Relaxed structures from a DFT study of one added water molecule (whole or as two hydroxyls) in amorphous In-Zn oxide (In:Zn = 5:1)

They can include metastable forms and reference structures, such as a clean host or a free molecule. Learned potentials proposed many of the starting structures, and made any amorphous part.

A periodic cell (H2In60O103Zn12), relaxed in r2SCAN:
177
Lattice="13.2563 0 0 0 13.2563 0 0 0 13.2563" pbc="T T T"
O 10.065 1.516 0.019
O 2.354 1.969 0.068
In 11.867 6.153 0.124
In 1.573 8.306 0.095
Zn 6.072 3.149 0.295
O 10.817 11.927 0.578
In 0.915 3.587 0.725
In 11.902 0.691 0.905
O 9.791 6.122 0.889
O 7.224 7.319 0.851
O 11.465 8.175 0.89
In 4.031 0.803 1.03
In 4.049 5.322 0.981
O 3.114 9.692 0.954
O 0.259 9.825 1.007
O 7.721 3.719 1.145
Zn 9.376 8.136 1.062
O 0.702 13.064 1.137
O 2.767 6.972 1.185
In 1.734 11.269 1.376
In 6.393 11.033 1.546
In 9.252 2.316 1.778
O 13.05 2.284 1.877
O 2.407 4.286 1.91
O 4.982 3.478 1.982
O 13.015 5.241 1.998
O 10.475 3.831 2.336
O 5.315 12.769 2.382
In 3.603 8.426 2.528
O 10.508 0.681 2.615
Zn 1.462 6.023 2.618
O 4.872 6.565 2.739
O 5.698 9.339 2.745
O 7.992 11.637 2.746
In 10.167 11.788 2.676
O 3.064 1.254 2.819
In 12.5 8.67 2.768
In 6.826 7.315 2.913
O 8.815 7.88 2.95
In 0.906 0.852 3.018
In 9.776 5.777 2.994
O 10.783 9.882 2.996
O 7.625 1.856 3.07
O 1.208 7.929 3.061
In 6.729 3.742 3.211
O 2.462 11.243 3.32
In 12.228 3.801 3.402
In 3.427 3.362 3.495
O 12.737 12.507 3.499
In 7.03 0.011 3.672
O 7.734 5.481 3.685
O 11.346 7.283 3.936
H 7.92 10.584 4.092
In 3.763 12.785 4.096
O 2.583 5.387 4.233
O 12.807 1.995 4.439
In 9.795 8.796 4.544
O 5.136 4.133 4.624
O 3.522 8.511 4.645
In 11.343 0.444 4.678
In 0.801 11.415 4.7
O 10.431 4.811 4.779
In 4.287 6.413 4.813
O 13.158 9.473 4.841
O 10.098 12.083 4.764
O 1.814 0.049 4.862
In 5.602 9.57 4.855
O 7.893 10.025 4.915
Zn 1.515 8.174 4.984
O 5.274 11.553 5.02
O 2.269 2.818 5.21
O 12.929 4.671 5.341
O 6.035 7.613 5.349
O 4.767 0.866 5.484
O 7.712 0.022 5.617
O 7.791 3.406 5.847
In 11.646 6.353 5.82
In 1.632 4.766 6.005
O 9.471 7.204 6.026
In 0.727 1.374 6.084
O 10.466 1.761 6.131
In 8.905 5.179 6.178
In 8.968 11.447 6.35
Zn 11.576 3.463 6.438
O 1.572 6.85 6.422
In 6.02 4.268 6.498
O 10.252 9.702 6.51
O 12.616 12.993 6.493
O 1.301 10.797 6.646
In 3.546 2.046 6.683
In 5.887 12.769 6.734
In 8.444 1.695 6.762
In 12.396 9.71 6.804
O 4.425 5.773 6.853
O 12.242 7.694 7.34
O 10.729 4.932 7.395
O 7.254 5.702 7.429
O 12.853 2.447 7.519
In 5.748 7.309 7.559
O 2.142 0.887 7.688
O 7.31 11.477 7.666
O 4.956 3.068 7.768
O 2.243 3.771 7.787
In 9.161 8.202 7.821
In 2.891 10.293 7.827
In 11.317 0.771 7.955
O 4.499 11.743 7.971
Zn 0.547 12.272 8.047
O 6.893 0.938 8.055
O 9.991 12.191 8.119
O 7.143 8.633 8.246
In 0.809 7.096 8.325
O 4.404 8.866 8.304
O 12.58 10.705 8.623
O 9.467 1.488 8.682
In 3.773 4.836 8.733
O 1.646 8.877 8.993
In 6.125 10.34 9.032
In 1.07 2.11 9.051
O 9.326 6.541 9.214
O 12.899 0.424 9.309
O 1.956 11.57 9.276
In 8.268 12.902 9.269
In 5.939 2.236 9.477
O 7.517 3.563 9.502
In 11.098 5.364 9.468
O 13.106 5.743 9.501
O 5.392 6.109 9.496
O 9.568 9.22 9.562
In 7.476 5.636 9.721
O 2.524 6.305 9.692
In 10.782 10.807 9.663
In 3.671 12.638 9.776
In 3.414 8.215 10.134
O 11.086 3.365 10.175
O 5.358 0.43 10.305
O 4.532 3.604 10.352
In 0.661 10.237 10.425
O 7.465 11.289 10.401
In 9.165 2.653 10.475
O 4.491 10.681 10.46
O 2.473 0.939 10.621
O 1.174 3.326 10.688
O 10.399 12.459 10.888
Zn 12.241 13.04 11.012
O 8.099 0.926 11.094
In 9.573 7.848 11.111
O 11.957 9.674 11.138
In 1.114 5.446 11.191
Zn 12.441 2.933 11.412
Zn 4.675 5.665 11.379
O 10.835 6.252 11.486
O 7.636 6.942 11.452
In 3.131 2.786 11.578
O 2.233 9.353 11.626
O 8.886 4.427 11.677
H 9.724 4.969 11.671
O 4.516 7.67 11.804
O 0.321 11.822 11.786
Zn 6.383 0.2 11.923
Zn 7.755 10.481 12.097
O 12.751 1.229 12.262
O 2.954 4.845 12.315
In 1.457 0.221 12.374
O 0.382 6.973 12.426
In 4.026 10.344 12.427
O 12.906 4.394 12.587
Zn 6.247 7.929 12.573
In 9.297 13.001 12.56
O 9.277 9.35 12.688
O 5.304 1.574 12.877
O 5.736 5.021 12.915
O 6.035 9.927 13.045
In 11.635 10.056 13.127
In 7.918 5.517 13.239
O 3.219 12.302 13.237
O 7.417 12.266 13.154

A periodic cell (H2In60O103Zn12), relaxed in HSE06:
177
Lattice="13.2563 0 0 0 13.2563 0 0 0 13.2563" pbc="T T T"
O 2.377 1.983 0.042
O 3.217 12.297 0.007
O 10.079 1.484 0.052
In 11.866 6.154 0.13
In 1.565 8.311 0.11
Zn 6.059 3.157 0.29
O 10.835 11.898 0.594
In 0.916 3.584 0.727
O 7.246 7.293 0.818
In 11.916 0.676 0.916
O 9.811 6.096 0.92
O 11.461 8.188 0.898
In 4.034 0.782 1.032
In 4.031 5.318 0.966
O 3.11 9.69 0.959
O 0.265 9.829 0.995
O 7.729 3.705 1.131
Zn 9.384 8.11 1.053
O 0.705 13.063 1.144
O 2.777 6.981 1.186
In 1.729 11.268 1.375
In 6.419 11.041 1.54
In 9.268 2.319 1.778
O 13.073 2.272 1.876
O 2.406 4.287 1.9
O 4.972 3.513 1.976
O 13.015 5.213 1.988
O 10.463 3.814 2.413
O 5.35 12.751 2.42
In 3.648 8.417 2.495
O 10.524 0.665 2.615
Zn 1.456 6.021 2.611
O 4.884 6.578 2.737
O 5.721 9.339 2.735
O 8.011 11.648 2.732
In 10.184 11.78 2.688
O 3.081 1.252 2.807
In 12.466 8.667 2.786
In 6.831 7.312 2.856
O 8.801 7.89 2.947
In 0.918 0.839 3.02
In 9.757 5.761 3.028
O 1.134 7.904 3.048
O 7.651 1.888 3.078
O 10.785 9.887 3.058
In 6.719 3.756 3.171
O 2.447 11.287 3.307
In 12.252 3.784 3.383
In 3.432 3.373 3.485
O 12.749 12.508 3.519
In 7.083 0.037 3.634
O 7.705 5.49 3.604
O 11.311 7.282 3.951
H 7.926 10.591 4.084
In 3.768 12.785 4.107
O 2.602 5.39 4.225
O 12.805 1.994 4.43
O 5.155 4.114 4.611
O 3.505 8.494 4.582
In 9.762 8.777 4.558
In 11.35 0.444 4.673
In 0.821 11.426 4.711
O 10.384 4.838 4.834
In 4.286 6.434 4.807
In 5.598 9.57 4.834
O 10.062 12.124 4.765
O 1.814 0.069 4.853
O 13.175 9.497 4.863
O 7.882 10.039 4.902
Zn 1.509 8.166 4.958
O 5.164 11.499 5.1
O 2.272 2.83 5.186
O 12.917 4.68 5.307
O 5.989 7.646 5.402
O 4.735 0.844 5.513
O 7.668 0.031 5.596
In 11.634 6.35 5.814
O 7.813 3.434 5.932
In 1.619 4.771 5.972
In 0.718 1.376 6.07
O 10.454 1.745 6.122
O 9.449 7.209 6.065
In 8.935 5.178 6.302
In 8.966 11.448 6.346
Zn 11.563 3.461 6.413
O 1.572 6.839 6.415
In 6.019 4.288 6.478
O 10.232 9.704 6.503
O 12.609 13.005 6.485
O 1.348 10.833 6.646
In 8.434 1.677 6.746
In 3.531 2.066 6.666
In 5.872 12.757 6.728
O 4.435 5.786 6.839
In 12.369 9.708 6.791
O 12.264 7.694 7.295
O 10.767 4.935 7.426
O 7.232 5.713 7.446
O 12.841 2.446 7.495
In 5.73 7.328 7.573
O 7.306 11.475 7.641
O 2.124 0.927 7.668
O 4.952 3.082 7.737
O 2.236 3.798 7.749
In 9.13 8.21 7.838
In 2.905 10.322 7.848
In 11.307 0.763 7.936
O 4.521 11.755 8.023
Zn 0.549 12.265 8.038
O 6.892 0.929 8.053
O 9.981 12.185 8.127
In 0.809 7.115 8.306
O 7.128 8.634 8.291
O 4.399 8.888 8.345
O 12.578 10.695 8.598
O 9.464 1.489 8.661
In 3.756 4.847 8.703
In 1.039 2.109 9.022
O 1.651 8.882 8.995
In 6.114 10.364 9.033
O 9.309 6.513 9.21
O 12.883 0.431 9.287
O 1.974 11.584 9.283
In 8.263 12.902 9.251
In 5.912 2.249 9.442
In 11.101 5.37 9.494
O 13.087 5.821 9.524
O 5.371 6.099 9.482
O 7.485 3.566 9.558
O 9.644 9.177 9.56
In 7.446 5.636 9.702
O 2.512 6.301 9.683
In 10.8 10.798 9.665
In 3.688 12.648 9.818
In 3.394 8.193 10.135
O 11.067 3.378 10.189
O 5.352 0.485 10.331
O 4.484 3.599 10.32
In 9.155 2.649 10.45
In 0.692 10.253 10.426
O 7.487 11.276 10.369
O 4.519 10.745 10.512
O 2.462 0.941 10.621
O 1.134 3.34 10.636
O 10.448 12.42 10.911
Zn 12.28 13.037 11.007
O 8.158 0.898 11.082
In 9.545 7.816 11.106
O 12.007 9.717 11.143
In 1.091 5.464 11.186
Zn 12.425 2.931 11.426
Zn 4.655 5.651 11.366
O 7.633 6.891 11.44
In 3.056 2.814 11.525
O 10.826 6.255 11.501
O 2.243 9.335 11.631
O 8.916 4.369 11.729
H 9.741 4.91 11.696
O 4.523 7.667 11.78
O 0.381 11.843 11.772
Zn 6.431 0.214 11.919
Zn 7.753 10.478 12.084
O 12.756 1.226 12.274
O 2.921 4.849 12.297
In 1.471 0.235 12.39
In 4.026 10.331 12.439
O 0.386 6.96 12.467
O 12.92 4.393 12.588
Zn 6.253 7.91 12.553
In 9.338 12.986 12.555
O 9.266 9.31 12.658
O 5.714 5.02 12.914
O 5.396 1.502 12.979
O 6.032 9.926 13.062
In 11.65 10.045 13.121
O 7.472 12.236 13.137
In 7.938 5.49 13.239

A periodic cell (In60O102Zn12), relaxed in r2SCAN:
174
Lattice="13.2563 0 0 0 13.2563 0 0 0 13.2563" pbc="T T T"
O 3.205 12.295 0.046
O 2.394 1.91 0.115
In 11.886 6.207 0.088
O 10.05 1.63 0.174
In 1.605 8.285 0.194
Zn 6.175 3.177 0.494
In 1.051 3.658 0.642
O 10.807 11.983 0.636
In 11.909 0.715 0.943
O 9.859 5.988 0.88
O 7.312 7.262 0.867
O 11.381 8.187 0.931
Zn 9.307 8.137 1.019
O 3.127 9.681 1.024
O 0.236 9.812 1.021
In 4.058 0.788 1.087
In 4.046 5.301 1.071
O 0.686 13.052 1.176
O 7.821 3.836 1.331
O 2.813 6.98 1.313
In 1.709 11.247 1.428
In 6.431 11.067 1.579
O 13.129 2.329 1.825
O 13.032 5.248 1.94
In 9.313 2.404 1.996
O 2.421 4.261 2.057
O 5.067 3.519 2.161
O 5.321 12.761 2.431
In 3.684 8.471 2.63
O 8.044 11.764 2.646
O 10.58 0.751 2.684
Zn 1.477 6.004 2.677
In 10.163 11.805 2.717
O 4.937 6.548 2.817
In 12.417 8.623 2.802
O 5.76 9.344 2.804
O 3.084 1.242 2.879
In 6.853 7.32 2.934
O 8.838 7.91 2.947
In 0.937 0.827 3.04
In 9.839 5.914 2.954
O 1.056 7.873 3.037
O 10.8 9.889 3.088
O 7.632 1.869 3.163
O 10.355 3.87 3.15
In 12.418 3.748 3.301
In 6.8 3.768 3.444
O 2.473 11.191 3.362
O 12.759 12.463 3.545
In 3.475 3.346 3.604
In 7.079 13.238 3.738
O 7.92 5.525 3.926
O 11.319 7.084 3.992
In 3.783 12.756 4.137
O 12.875 1.941 4.421
O 2.528 5.394 4.365
In 9.705 8.92 4.6
In 11.364 0.437 4.715
O 3.351 8.37 4.693
In 0.81 11.347 4.733
O 5.151 4.196 4.784
O 10.068 12.13 4.782
In 4.28 6.403 4.88
O 13.112 9.406 4.935
In 5.997 9.672 4.907
O 1.83 13.244 4.905
Zn 1.428 8.091 4.96
O 5.344 11.593 5.043
O 7.995 9.977 5.196
O 2.23 2.797 5.257
O 12.724 4.615 5.251
O 5.99 7.655 5.381
O 4.729 0.884 5.541
O 7.712 0.089 5.693
O 7.756 3.478 5.81
In 1.463 4.69 6.023
In 8.741 5.367 6.047
In 11.799 6.494 5.977
O 9.538 7.281 6.001
In 0.723 1.305 6.109
O 10.441 1.763 6.141
Zn 11.538 3.407 6.434
O 0.961 6.734 6.383
In 8.938 11.477 6.378
O 12.59 12.975 6.543
O 10.31 9.773 6.586
In 3.503 2.038 6.736
In 6.016 4.281 6.701
O 1.27 10.801 6.717
In 8.405 1.793 6.825
In 5.877 12.807 6.784
In 12.402 9.772 6.913
O 10.6 4.972 6.992
O 4.355 5.844 6.95
O 7.22 5.831 7.401
O 12.845 2.458 7.498
In 5.713 7.374 7.604
O 12.07 7.803 7.619
O 2.099 0.886 7.749
O 7.289 11.542 7.741
O 2.16 3.809 7.827
In 9.169 8.285 7.814
O 4.835 3.094 7.866
In 2.877 10.303 7.895
In 11.285 0.753 7.971
O 4.476 11.765 8.016
O 6.844 0.974 8.102
Zn 0.557 12.308 8.138
O 9.975 12.218 8.168
O 7.133 8.686 8.263
In 0.696 7.125 8.434
O 4.371 8.883 8.434
O 9.459 1.514 8.694
O 12.585 10.778 8.733
In 3.704 4.873 8.783
O 7.491 3.57 9.008
In 1.019 2.155 9.07
O 1.615 8.865 9.051
In 6.125 10.373 9.089
O 9.333 6.563 9.166
O 12.862 0.475 9.346
In 8.245 12.94 9.299
O 1.958 11.566 9.352
In 5.929 2.308 9.519
O 13.049 5.64 9.494
O 5.419 6.094 9.505
O 9.506 9.307 9.573
In 11.027 5.468 9.668
In 7.511 5.609 9.745
In 10.759 10.861 9.724
O 2.454 6.307 9.754
In 3.672 12.662 9.827
O 10.985 3.453 10.222
In 3.384 8.186 10.233
O 5.275 0.572 10.405
In 9.028 2.771 10.377
O 7.44 11.348 10.444
O 4.522 3.722 10.466
In 0.646 10.242 10.501
O 4.519 10.764 10.549
O 2.445 0.938 10.661
O 1.151 3.304 10.733
O 10.367 12.509 10.967
Zn 12.22 13.061 11.045
O 8.074 1.007 11.101
In 9.516 7.972 11.125
In 1.071 5.408 11.222
O 11.918 9.704 11.191
O 8.226 4.381 11.417
Zn 4.908 5.641 11.395
O 7.616 7.067 11.444
Zn 12.34 2.939 11.455
O 10.857 6.486 11.513
In 3.138 2.755 11.617
O 2.249 9.358 11.696
O 0.293 11.842 11.832
O 4.516 7.566 11.866
Zn 6.371 0.29 11.966
Zn 7.742 10.562 12.136
O 12.72 1.247 12.293
In 1.444 0.222 12.418
O 0.424 6.997 12.439
In 4.022 10.397 12.498
O 12.841 4.406 12.592
O 2.687 4.676 12.572
Zn 6.258 7.947 12.629
In 9.272 13.142 12.623
O 9.257 9.436 12.739
O 5.364 1.639 13.013
O 5.699 5.01 13.039
In 8.006 5.477 13.142
O 6.036 9.928 13.103
O 7.4 12.33 13.15
In 11.605 10.094 13.176

A periodic cell (H2In60O103Zn12), relaxed in r2SCAN:
177
Lattice="13.2563 0 0 0 13.2563 0 0 0 13.2563" pbc="T T T"
In 8 5.594 0.005
O 3.232 12.366 0.042
O 2.387 2.028 0.092
In 11.957 6.21 0.147
O 9.935 1.403 0.209
In 1.6 8.357 0.155
In 0.905 3.529 0.707
O 10.735 3.67 0.748
O 10.787 11.939 0.693
H 10.282 4.584 0.842
In 11.855 0.656 0.949
O 7.349 7.419 0.899
O 11.374 8.186 0.916
In 4.007 5.314 1.024
O 3.131 9.72 0.969
In 4.183 1.197 1.146
O 9.841 5.968 1.076
O 0.259 9.851 1.066
O 7.771 3.716 1.172
Zn 9.338 8.258 1.232
O 0.665 13.065 1.177
O 2.747 7.011 1.272
In 1.77 11.308 1.402
In 6.336 11.171 1.539
O 13.043 2.265 1.917
O 2.345 4.314 1.936
O 4.822 3.26 1.959
O 12.95 5.198 1.961
In 9.324 2.39 2.054
O 5.299 12.935 2.363
Zn 1.409 6.006 2.608
In 3.633 8.518 2.59
O 7.978 11.794 2.64
O 10.578 0.722 2.752
O 4.821 6.562 2.758
In 12.352 8.623 2.829
O 5.699 9.403 2.756
In 10.09 11.776 2.765
O 2.988 1.268 2.879
In 6.756 7.313 2.932
In 6.605 3.729 3.005
O 0.958 7.826 3.042
O 10.659 9.812 3.035
In 0.902 0.786 3.076
O 8.76 7.864 3.097
O 7.62 1.913 3.229
In 9.632 5.847 3.222
In 12.295 3.711 3.342
O 2.538 11.174 3.339
O 10.241 3.847 3.432
In 3.344 3.378 3.55
O 7.583 5.459 3.597
O 12.802 12.415 3.58
In 7.02 0.026 3.746
O 11.232 7.114 4.096
In 3.8 12.81 4.081
O 2.467 5.344 4.32
O 12.914 1.914 4.504
O 5.116 4.157 4.572
O 3.243 8.382 4.642
In 9.735 8.797 4.698
In 0.875 11.271 4.708
In 11.426 0.388 4.752
In 4.177 6.459 4.818
In 6.071 9.745 4.816
O 10.188 12.031 4.839
Zn 1.343 8.047 4.947
O 13.05 9.399 4.915
O 5.487 11.703 4.894
O 1.876 13.169 4.935
O 2.233 2.776 5.264
O 12.688 4.606 5.269
O 5.923 7.731 5.296
O 8.044 9.921 5.256
O 4.783 0.918 5.49
O 7.814 0.073 5.66
In 1.45 4.651 6.032
O 8.083 3.651 6.068
In 11.806 6.462 6.057
In 0.846 1.235 6.16
O 10.564 1.734 6.197
O 9.578 7.015 6.189
In 6.154 4.439 6.319
O 0.963 6.691 6.386
In 8.968 11.451 6.391
Zn 11.686 3.341 6.482
O 10.303 9.681 6.633
O 12.65 12.957 6.619
In 3.633 2.165 6.7
O 1.236 10.716 6.701
In 5.915 12.845 6.734
In 8.515 1.774 6.758
O 4.368 5.928 6.853
In 12.414 9.748 6.935
In 9.001 5.188 7.164
O 13.031 2.432 7.532
O 11.033 4.886 7.463
O 7.077 5.869 7.492
In 5.71 7.456 7.524
O 5.075 3.261 7.644
O 12.132 7.799 7.661
O 7.293 11.582 7.732
O 2.348 0.915 7.781
O 2.302 3.821 7.798
In 9.152 8.245 7.863
In 2.877 10.31 7.859
O 4.484 11.754 7.891
In 11.337 0.73 8.034
O 6.945 1.024 8.002
O 9.992 12.184 8.189
Zn 0.506 12.257 8.168
O 7.147 8.72 8.27
In 0.755 7.11 8.443
O 4.394 8.926 8.405
O 9.524 1.524 8.726
In 3.85 4.915 8.704
O 12.55 10.754 8.773
O 1.631 8.89 9.032
In 1.189 2.112 9.096
O 7.69 3.667 9.092
O 9.26 6.284 9.086
In 6.13 10.415 9.074
In 6.024 2.37 9.332
O 1.957 11.589 9.305
In 8.256 12.963 9.27
O 12.923 0.49 9.397
O 13.113 5.709 9.617
O 5.358 6.192 9.627
O 9.642 9.115 9.636
In 11.11 5.438 9.725
O 2.518 6.338 9.68
In 3.666 12.747 9.665
In 10.713 10.82 9.766
In 7.376 5.604 9.947
O 5.37 0.553 10.157
In 3.406 8.225 10.189
O 4.605 3.624 10.286
O 7.604 11.259 10.392
In 9.043 2.743 10.468
O 10.957 3.483 10.476
In 0.637 10.258 10.496
O 4.554 10.883 10.493
O 2.503 0.951 10.683
O 1.247 3.325 10.726
O 10.417 12.481 10.996
O 8.061 0.965 11.072
Zn 12.248 13.089 11.095
In 1.21 5.454 11.239
O 11.904 9.685 11.248
Zn 12.537 2.959 11.402
In 9.624 8.027 11.352
Zn 4.675 5.771 11.473
O 7.72 7.04 11.524
In 3.287 2.766 11.597
O 10.77 6.369 11.624
O 2.247 9.41 11.648
O 7.894 4.144 11.683
Zn 6.279 0.316 11.839
O 0.321 11.855 11.846
O 4.523 7.773 11.876
Zn 7.665 10.549 12.142
O 12.76 1.284 12.346
O 3.038 4.858 12.31
In 1.511 0.24 12.45
O 0.434 7.04 12.425
In 4.008 10.472 12.431
O 13.014 4.466 12.551
In 9.194 12.997 12.595
O 5.267 1.815 12.719
Zn 6.256 7.983 12.662
O 9.226 9.499 12.842
Zn 6.47 3.298 12.962
O 5.723 5.195 13.06
O 5.997 9.973 13.091
O 7.251 12.371 13.091
H 10.457 3.248 13.177
In 11.67 10.141 13.228

A periodic cell (H2In60O103Zn12), relaxed in HSE06:
177
Lattice="13.2563 0 0 0 13.2563 0 0 0 13.2563" pbc="T T T"
O 3.203 12.314 0.021
O 2.398 2.034 0.088
In 11.96 6.222 0.137
O 9.947 1.381 0.236
In 1.602 8.352 0.178
In 0.899 3.533 0.725
O 10.722 3.649 0.723
O 10.808 11.916 0.713
H 10.284 4.554 0.799
O 7.351 7.393 0.877
O 11.38 8.207 0.924
In 11.87 0.644 0.966
In 3.999 5.306 1.016
O 9.855 5.971 1.045
O 3.136 9.701 0.987
O 0.282 9.856 1.056
In 4.206 1.263 1.175
O 7.782 3.728 1.181
Zn 9.338 8.244 1.193
O 0.674 13.063 1.193
O 2.763 7.008 1.284
In 1.784 11.306 1.4
In 6.352 11.191 1.533
O 13.056 2.26 1.926
O 2.357 4.306 1.934
O 4.835 3.286 1.981
O 12.953 5.169 1.959
In 9.333 2.385 2.064
O 5.316 12.95 2.365
Zn 1.411 5.997 2.607
In 3.698 8.493 2.563
O 7.98 11.805 2.643
O 10.588 0.717 2.752
O 4.852 6.567 2.769
In 12.328 8.627 2.847
O 5.737 9.4 2.752
In 10.091 11.774 2.775
O 3.002 1.288 2.882
In 6.781 7.309 2.898
In 6.625 3.743 3.013
O 0.892 7.79 3.038
In 0.913 0.789 3.083
O 8.769 7.873 3.072
O 10.674 9.828 3.095
O 7.624 1.92 3.215
In 9.646 5.85 3.179
In 12.299 3.707 3.347
O 2.526 11.237 3.337
O 10.253 3.858 3.406
In 3.363 3.404 3.565
O 7.61 5.472 3.571
O 12.811 12.438 3.606
In 7.035 0.037 3.74
O 11.204 7.105 4.112
In 3.802 12.83 4.083
O 2.502 5.35 4.319
O 12.905 1.925 4.499
O 5.152 4.153 4.578
O 3.234 8.371 4.579
In 9.717 8.786 4.703
In 0.89 11.303 4.721
In 11.426 0.397 4.751
In 4.19 6.485 4.827
In 6.087 9.757 4.803
O 10.15 12.079 4.836
Zn 1.341 8.049 4.923
O 13.079 9.432 4.92
O 5.47 11.696 4.9
O 1.875 13.208 4.933
O 2.234 2.795 5.255
O 12.697 4.617 5.269
O 5.888 7.776 5.344
O 8.049 9.922 5.258
O 4.752 0.899 5.524
O 7.784 0.095 5.657
In 1.462 4.668 6.017
O 8.073 3.654 6.114
In 11.8 6.458 6.053
In 0.821 1.255 6.151
O 10.551 1.732 6.196
O 9.562 7.048 6.213
In 6.138 4.425 6.349
O 1 6.692 6.389
In 8.97 11.453 6.387
Zn 11.678 3.349 6.486
O 10.304 9.691 6.627
O 12.642 12.972 6.613
In 3.598 2.157 6.699
O 1.266 10.74 6.703
In 5.909 12.837 6.733
In 8.506 1.771 6.768
O 4.379 5.923 6.853
In 12.415 9.755 6.919
In 8.99 5.222 7.148
O 11.013 4.906 7.44
O 13.009 2.429 7.534
O 7.066 5.864 7.494
In 5.706 7.456 7.535
O 5.048 3.236 7.634
O 12.165 7.806 7.611
O 7.291 11.573 7.707
O 2.294 0.936 7.763
O 2.29 3.838 7.778
In 9.131 8.273 7.862
In 2.882 10.322 7.879
O 4.496 11.755 7.928
In 11.325 0.72 8.02
O 6.94 1.005 8.012
O 9.983 12.176 8.2
Zn 0.513 12.26 8.163
O 7.136 8.716 8.293
In 0.759 7.119 8.43
O 4.385 8.922 8.416
O 9.52 1.517 8.714
In 3.831 4.908 8.697
O 12.559 10.746 8.755
O 1.632 8.891 9.037
In 1.156 2.099 9.089
O 7.633 3.635 9.123
O 9.247 6.259 9.091
In 6.118 10.424 9.062
In 5.98 2.345 9.321
O 1.971 11.592 9.313
In 8.248 12.952 9.261
O 12.901 0.488 9.383
O 13.092 5.762 9.628
O 5.353 6.145 9.627
O 9.694 9.095 9.625
In 11.1 5.439 9.731
O 2.51 6.336 9.683
In 3.683 12.72 9.728
In 10.74 10.81 9.764
In 7.365 5.578 9.943
O 5.371 0.549 10.185
In 3.39 8.22 10.188
O 4.549 3.585 10.261
In 9.025 2.736 10.446
O 7.586 11.255 10.367
O 10.929 3.493 10.48
In 0.658 10.27 10.499
O 4.559 10.868 10.515
O 2.495 0.941 10.689
O 1.215 3.324 10.698
O 10.443 12.441 11.016
O 8.102 0.944 11.069
Zn 12.268 13.086 11.097
In 1.189 5.456 11.232
In 9.588 8.006 11.328
O 11.947 9.718 11.251
Zn 12.506 2.96 11.427
Zn 4.653 5.77 11.47
O 7.711 7.013 11.509
In 3.225 2.776 11.573
O 10.787 6.399 11.612
O 7.901 4.138 11.688
O 2.244 9.386 11.659
O 0.353 11.869 11.836
Zn 6.316 0.33 11.857
O 4.529 7.775 11.85
Zn 7.653 10.553 12.125
O 3.014 4.857 12.299
O 12.756 1.278 12.361
In 3.997 10.446 12.44
In 1.522 0.237 12.47
O 0.452 7.019 12.466
O 13.025 4.462 12.558
Zn 6.259 7.981 12.646
In 9.229 12.994 12.59
O 5.306 1.795 12.762
O 9.203 9.467 12.804
Zn 6.475 3.306 12.973
O 5.702 5.19 13.059
O 5.988 9.986 13.106
O 7.304 12.353 13.087
H 10.414 3.184 13.191
In 11.705 10.142 13.224
In 8.002 5.58 13.251
